Relaxed surfaces of MgZnTe2 (Pna21)

Miller indices refer to the conventional cell with roughly a = 7.7 Å, b = 8.9 Å, c = 7.3 Å. A slab's termination, or an adsorbate's site, needn't be the most stable one. Unless it was free, the lattice is the bulk crystal's, which may come from another functional.

A (010) slab (8 Mg, 16 Te and 8 Zn atoms), relaxed in r2SCAN:
32
Lattice="7.2855 0 0 0 7.6837 0 0 0 30.0666" pbc="T T F"
Te 2.842 4.443 6.995
Te 6.305 7.248 7.141
Mg 0.29 4.93 7.81
Zn 3.906 6.622 7.813
Te 2.623 0.565 9.409
Zn 7.212 0.569 9.383
Mg 3.593 3.199 9.354
Te 6.406 3.128 9.558
Te 6.396 6.977 11.596
Te 2.63 4.399 11.726
Zn 7.248 4.448 11.713
Mg 3.59 7.027 11.739
Mg 7.24 0.666 13.886
Zn 3.605 3.24 13.901
Te 6.264 3.279 13.868
Te 2.752 0.72 14.019
Te 2.752 4.562 16.047
Mg 7.24 4.508 16.181
Zn 3.605 7.082 16.166
Te 6.264 7.121 16.199
Te 2.63 0.557 18.341
Mg 3.59 3.185 18.328
Zn 7.248 0.607 18.353
Te 6.396 3.136 18.471
Te 6.406 6.97 20.509
Te 2.623 4.407 20.658
Zn 7.212 4.411 20.683
Mg 3.593 7.041 20.712
Mg 0.29 1.088 22.257
Zn 3.906 2.78 22.253
Te 6.305 3.407 22.925
Te 2.842 0.601 23.071

A (110) slab (8 Mg, 16 Te and 8 Zn atoms), relaxed in r2SCAN with the first 13 atoms held:
32
Lattice="7.2855 0 0 0 11.766 0 0 0 25.1186" pbc="T T F"
Te 6.444 2.787 10.578
Mg 3.643 2.885 10.554
Mg 0 9.636 11.56
Te 2.801 9.598 11.654
Zn 3.652 7.111 12.053
Te 6.31 7.082 12.14
Te 2.668 1.937 12.995
Zn 0.009 2.026 12.979
Zn 3.652 11.297 13.517
Te 6.31 11.386 13.501
Zn 0.009 6.212 14.443
Te 2.668 6.241 14.357
Te 6.444 3.725 14.843
Te 2.78 8.81 7.052
Te 6.395 6.27 7.548
Zn 0.373 8.481 7.842
Zn 3.983 6.87 8.195
Te 2.791 1.363 8.389
Te 6.432 10.489 9.02
Mg 3.558 10.563 9.08
Zn 0.444 0.977 9.21
Mg 7.259 5.446 10.052
Te 2.802 5.531 10.109
Mg 3.624 3.673 14.996
Mg 4.044 8.106 15.82
Te 2.78 10.554 15.929
Mg 7.2 10.313 15.991
Te 6.587 7.663 16.536
Mg 0.357 2.315 16.911
Zn 4.048 0.704 17.233
Te 2.913 2.973 17.578
Te 6.4 0.205 18.081

A (100) slab (8 Mg, 16 Te and 8 Zn atoms), relaxed in r2SCAN:
32
Lattice="7.2855 0 0 0 8.9106 0 0 0 27.2654" pbc="T T F"
Te 6.576 1.17 6.96
Te 6.381 5.488 7.083
Mg 4.047 1.136 7.832
Zn 4.014 5.54 7.938
Zn 7.13 3.316 8.371
Te 2.612 3.41 8.447
Mg 7.169 7.799 8.429
Te 2.744 7.722 8.606
Te 6.375 3.272 10.957
Mg 3.57 3.364 11.094
Zn 3.593 7.801 11.15
Te 6.251 7.873 11.103
Te 2.589 1.05 12.307
Zn 7.209 1.131 12.287
Mg 7.203 5.558 12.341
Te 2.721 5.656 12.45
Te 6.364 1.201 14.815
Mg 3.561 1.103 14.925
Te 6.232 5.505 14.959
Zn 3.566 5.586 14.978
Zn 7.236 3.346 16.116
Te 2.608 3.418 16.162
Mg 7.213 7.819 16.172
Te 2.732 7.727 16.308
Te 6.387 3.267 18.659
Mg 3.526 3.344 18.836
Te 6.255 7.866 18.818
Zn 3.488 7.771 18.895
Zn 0.371 1.085 19.328
Mg 0.404 5.592 19.434
Te 2.738 1.033 20.182
Te 2.933 5.626 20.306

A (210) slab (12 Mg, 24 Te and 12 Zn atoms), relaxed in r2SCAN with the first 20 atoms held:
48
Lattice="7.2855 0 0 0 19.4071 0 0 0 24.4436" pbc="T T F"
Te 2.801 2.23 10.228
Mg 0 2.294 10.15
Te 6.444 7.28 10.688
Mg 3.643 7.381 10.694
Mg 0 9.928 11.043
Te 2.801 10.029 11.049
Te 6.444 15.079 11.509
Mg 3.643 15.014 11.587
Te 2.668 17.624 11.8
Zn 0.009 17.571 11.873
Zn 3.652 3.292 12.515
Te 6.31 3.382 12.527
Te 2.668 5.744 12.738
Zn 0.009 5.834 12.75
Zn 3.652 10.963 13.392
Te 6.31 10.909 13.465
Mg 0 13.519 13.678
Te 2.801 13.455 13.756
Te 6.444 18.505 14.216
Mg 3.643 18.606 14.222
Te 6.58 15.32 7.016
Te 2.902 18.353 7.38
Mg 4.049 15.911 7.774
Te 6.569 3.736 7.88
Mg 0.376 17.584 8.034
Te 2.753 6.544 8.195
Mg 3.995 4.171 8.645
Te 6.435 11.431 8.848
Zn 0.392 5.824 8.861
Te 2.67 13.944 9.179
Zn 7.186 13.924 9.171
Zn 4.04 11.773 9.56
Zn 3.618 19.111 9.783
Te 6.312 19.081 9.927
Mg 7.259 1.761 14.641
Te 2.808 1.866 14.586
Zn 0.395 9.158 14.807
Te 6.428 6.891 15.048
Mg 3.558 6.95 15.146
Te 2.783 9.592 15.486
Zn 3.994 15.025 15.491
Zn 0.341 16.66 15.653
Te 6.407 14.472 16.15
Zn 4.031 3.331 16.4
Te 2.76 17.082 16.39
Mg 0.396 4.966 16.622
Te 6.389 2.629 17.116
Te 2.951 5.426 17.396

A (320) slab (20 Mg, 40 Te and 20 Zn atoms), relaxed in r2SCAN:
80
Lattice="7.2855 0 0 0 30.8343 0 0 0 23.4039" pbc="T T F"
Te 6.473 23.659 7.027
Te 2.655 26.437 7.005
Te 6.296 0.627 7.111
Te 2.658 3.181 7.056
Te 6.462 15.81 7.088
Te 2.812 18.853 7.131
Te 6.277 8.185 7.167
Te 2.819 11.027 7.205
Zn 3.877 1.074 7.845
Zn 0.24 2.768 7.809
Zn 3.878 8.784 7.847
Mg 0.215 10.52 7.839
Mg 3.915 16.45 7.784
Mg 0.276 18.177 7.835
Mg 3.901 24.145 7.773
Zn 0.288 25.846 7.785
Te 2.589 7.07 9.339
Mg 3.551 4.425 9.369
Te 6.372 4.521 9.374
Zn 7.184 7.086 9.369
Te 2.602 14.665 9.443
Zn 7.196 14.799 9.396
Zn 3.543 19.85 9.446
Mg 7.2 22.506 9.438
Te 6.37 27.49 9.445
Mg 3.539 27.568 9.367
Mg 7.183 30.192 9.414
Zn 3.556 12.16 9.462
Te 6.24 12.296 9.528
Te 2.722 30.261 9.512
Te 6.235 19.863 9.569
Te 2.733 22.408 9.59
Mg 3.547 8.299 11.648
Te 6.372 16.046 11.631
Te 2.6 18.633 11.631
Zn 3.569 0.628 11.728
Mg 7.196 3.224 11.702
Te 6.365 8.218 11.667
Te 2.722 10.995 11.737
Mg 3.553 15.989 11.702
Zn 7.212 18.586 11.676
Zn 3.573 23.74 11.73
Te 6.248 23.821 11.738
Te 2.605 26.226 11.666
Zn 7.215 26.307 11.673
Te 6.243 0.581 11.773
Te 2.729 3.167 11.773
Mg 7.19 10.915 11.755
Te 6.376 27.639 13.814
Te 2.592 30.184 13.835
Te 2.597 6.917 13.876
Zn 7.199 7.053 13.942
Te 6.364 19.787 13.892
Zn 3.553 4.414 14.008
Te 6.244 4.549 13.961
Zn 3.541 12.127 14.035
Te 2.729 14.692 14.03
Mg 7.194 14.789 14.035
Mg 3.54 19.856 13.99
Mg 7.181 22.48 14.036
Te 2.727 22.557 13.959
Mg 3.557 27.541 13.966
Zn 7.186 30.198 13.958
Te 6.232 12.143 14.065
Mg 3.919 1.037 15.569
Mg 0.272 2.763 15.62
Mg 3.858 8.693 15.565
Zn 0.235 10.429 15.557
Zn 3.883 16.446 15.595
Zn 0.234 18.14 15.559
Zn 3.931 24.201 15.619
Mg 0.258 25.903 15.631
Te 6.462 8.186 16.199
Te 2.634 11.029 16.237
Te 6.455 0.36 16.273
Te 2.819 3.403 16.315
Te 6.301 16.032 16.348
Te 2.653 18.587 16.293
Te 6.298 23.611 16.399
Te 2.831 26.389 16.377

A (120) slab (12 Mg, 24 Te and 12 Zn atoms), relaxed in r2SCAN:
48
Lattice="7.2855 0 0 0 17.7639 0 0 0 23.5125" pbc="T T F"
Te 2.711 15.483 6.934
Te 2.873 2.301 7.012
Te 2.901 6.658 7.132
Te 2.722 10.958 7.071
Mg 0.364 2.197 7.937
Mg 0.334 6.676 7.917
Zn 0.361 11.076 7.939
Zn 0.399 15.471 7.918
Zn 3.461 4.437 8.428
Mg 3.495 13.267 8.413
Mg 3.502 17.72 8.373
Zn 3.467 8.857 8.467
Te 6.233 8.972 8.54
Te 6.368 13.288 8.493
Te 6.358 17.612 8.626
Te 6.213 4.427 8.666
Te 2.574 4.378 10.966
Te 2.706 8.946 11.044
Te 2.718 13.309 11.144
Te 2.588 17.625 11.058
Zn 7.198 4.375 11.155
Mg 7.183 8.869 11.192
Mg 7.191 13.324 11.197
Zn 7.209 17.708 11.176
Mg 3.548 2.148 12.315
Mg 3.54 6.602 12.32
Zn 3.566 15.527 12.337
Te 6.361 2.163 12.368
Zn 3.555 11.096 12.358
Te 6.349 6.526 12.469
Te 6.217 11.093 12.547
Te 6.23 15.611 12.454
Te 2.57 11.045 14.846
Te 2.715 15.623 14.887
Te 2.725 2.184 15.019
Te 2.59 6.5 14.972
Zn 7.109 6.614 15.046
Mg 7.137 2.204 15.099
Zn 7.104 11.034 15.084
Mg 7.145 15.516 15.139
Zn 4.042 0.001 15.594
Zn 4.004 4.396 15.574
Mg 3.976 8.796 15.595
Mg 4.007 13.275 15.575
Te 6.365 4.514 16.441
Te 6.544 8.814 16.381
Te 6.516 13.171 16.5
Te 6.354 17.752 16.578

A (110) slab (16 Mg, 32 Te and 16 Zn atoms), relaxed in r2SCAN:
64
Lattice="7.2855 0 0 0 23.532 0 0 0 26.4961" pbc="T T F"
Te 2.686 20.547 7.034
Te 6.303 18.037 7.536
Zn 0.286 20.244 7.863
Zn 3.89 18.622 8.204
Te 2.696 1.332 8.333
Te 2.643 13.039 8.347
Te 6.465 10.33 8.91
Mg 3.486 22.313 9.036
Te 6.357 22.232 9.086
Zn 0.381 0.947 9.236
Zn 0.282 12.619 9.251
Mg 3.888 10.936 9.548
Te 2.851 5.575 9.864
Mg 7.189 17.175 10.016
Te 2.724 17.291 10.131
Mg 3.537 14.612 10.432
Mg 3.487 2.923 10.459
Te 6.346 2.751 10.592
Te 6.365 14.538 10.59
Mg 0.333 5.199 10.724
Mg 7.197 9.646 11.49
Te 2.734 9.543 11.649
Te 2.722 21.382 11.61
Mg 7.196 21.383 11.649
Zn 3.554 6.964 11.945
Te 6.227 18.805 12.102
Zn 3.562 18.897 12.093
Te 6.24 7.086 12.161
Te 2.583 13.702 12.927
Te 2.598 1.973 12.977
Zn 7.212 2.027 13.025
Zn 7.194 13.783 13.018
Zn 3.569 11.296 13.471
Te 6.241 11.35 13.519
Zn 3.552 23.071 13.479
Te 6.226 23.152 13.569
Te 2.597 6.237 14.335
Te 2.585 18.049 14.394
Zn 7.205 17.958 14.403
Zn 7.197 6.359 14.551
Te 6.377 3.78 14.847
Mg 3.554 15.471 14.847
Te 6.365 15.473 14.886
Mg 3.554 3.677 15.006
Mg 3.976 8.124 15.772
Te 2.703 10.572 15.904
Te 2.722 22.317 15.906
Mg 7.13 10.399 16.037
Mg 7.18 22.242 16.065
Te 6.367 19.564 16.365
Mg 3.546 19.68 16.48
Te 6.494 7.748 16.632
Mg 0.245 2.387 16.948
Zn 3.924 0.703 17.245
Zn 4.024 12.375 17.261
Te 2.714 14.623 17.41
Mg 7.128 14.541 17.46
Te 2.822 2.993 17.586
Te 6.286 0.284 18.149
Te 6.339 11.991 18.163
Zn 0.247 18.233 18.292
Zn 3.929 16.611 18.633
Te 2.66 18.818 18.96
Te 6.329 16.308 19.462

A (210) slab (24 Mg, 48 Te and 24 Zn atoms), relaxed in r2SCAN:
96
Lattice="7.2855 0 0 0 38.8143 0 0 0 25.265" pbc="T T F"
Te 6.473 34.76 6.979
Te 2.808 37.766 7.402
Te 6.467 3.761 7.833
Te 6.504 23.132 7.85
Mg 3.952 35.324 7.792
Mg 0.273 37.009 8.022
Te 2.646 6.524 8.149
Te 2.664 25.908 8.142
Mg 3.898 4.159 8.636
Mg 3.949 23.566 8.64
Te 6.273 11.507 8.809
Te 6.301 30.876 8.75
Zn 0.279 5.843 8.851
Zn 0.297 25.223 8.854
Te 2.638 14.001 9.031
Zn 7.085 33.354 9.12
Te 2.564 33.375 9.215
Zn 3.86 11.831 9.637
Te 6.308 18.966 9.647
Zn 3.93 31.193 9.564
Zn 0.225 13.537 9.795
Zn 3.534 38.516 9.805
Te 6.225 38.508 9.922
Mg 7.196 2.33 10.086
Mg 7.126 21.59 10.081
Te 2.727 2.226 10.243
Te 2.704 21.64 10.222
Zn 3.947 19.359 10.475
Mg 3.521 7.371 10.63
Mg 3.546 26.782 10.608
Te 6.359 7.278 10.695
Te 6.377 26.703 10.663
Mg 7.183 9.979 10.922
Mg 7.171 29.412 10.924
Te 2.718 10.018 11.141
Te 2.709 29.445 11.055
Mg 3.563 14.994 11.442
Te 6.328 34.481 11.464
Te 6.389 15.078 11.582
Mg 3.512 34.442 11.646
Zn 7.195 17.661 11.717
Te 2.603 17.619 11.845
Te 2.577 37.065 11.842
Zn 7.193 36.986 11.86
Zn 3.56 3.287 12.535
Te 6.24 3.346 12.531
Zn 3.566 22.723 12.516
Te 6.241 22.764 12.501
Zn 7.208 5.81 12.749
Te 2.597 25.188 12.734
Zn 7.203 25.247 12.73
Te 2.598 5.769 12.764
Te 6.246 10.914 13.42
Te 6.22 30.283 13.423
Zn 3.55 30.362 13.405
Zn 3.552 10.873 13.548
Mg 7.155 32.906 13.619
Te 2.747 13.456 13.683
Mg 7.206 13.54 13.823
Te 2.685 32.867 13.801
Te 6.36 18.515 14.124
Te 6.352 37.903 14.21
Mg 3.54 18.555 14.343
Mg 3.528 37.936 14.341
Te 2.734 1.831 14.602
Mg 7.164 21.162 14.635
Te 2.716 21.255 14.57
Mg 7.189 1.752 14.657
Zn 0.305 9.174 14.79
Te 6.346 6.894 15.043
Te 6.37 26.308 15.022
Mg 3.483 6.944 15.184
Mg 3.553 26.204 15.179
Te 2.582 28.84 15.343
Zn 3.868 14.996 15.47
Zn 7.177 28.832 15.46
Te 2.665 9.567 15.618
Zn 0.217 16.703 15.628
Zn 0.287 36.154 15.701
Te 6.206 33.972 16.05
Zn 3.442 33.994 16.145
Te 6.28 14.532 16.234
Zn 3.94 3.31 16.411
Zn 3.922 22.69 16.414
Te 2.631 17.026 16.456
Te 2.658 36.472 16.515
Mg 0.306 4.968 16.625
Mg 0.255 24.375 16.629
Te 6.306 2.625 17.123
Te 6.289 22.01 17.116
Mg 3.916 30.338 17.243
Te 2.862 5.401 17.415
Te 2.825 24.772 17.432
Mg 0.309 32.024 17.473
Te 6.451 29.581 17.863
Te 2.83 32.588 18.286
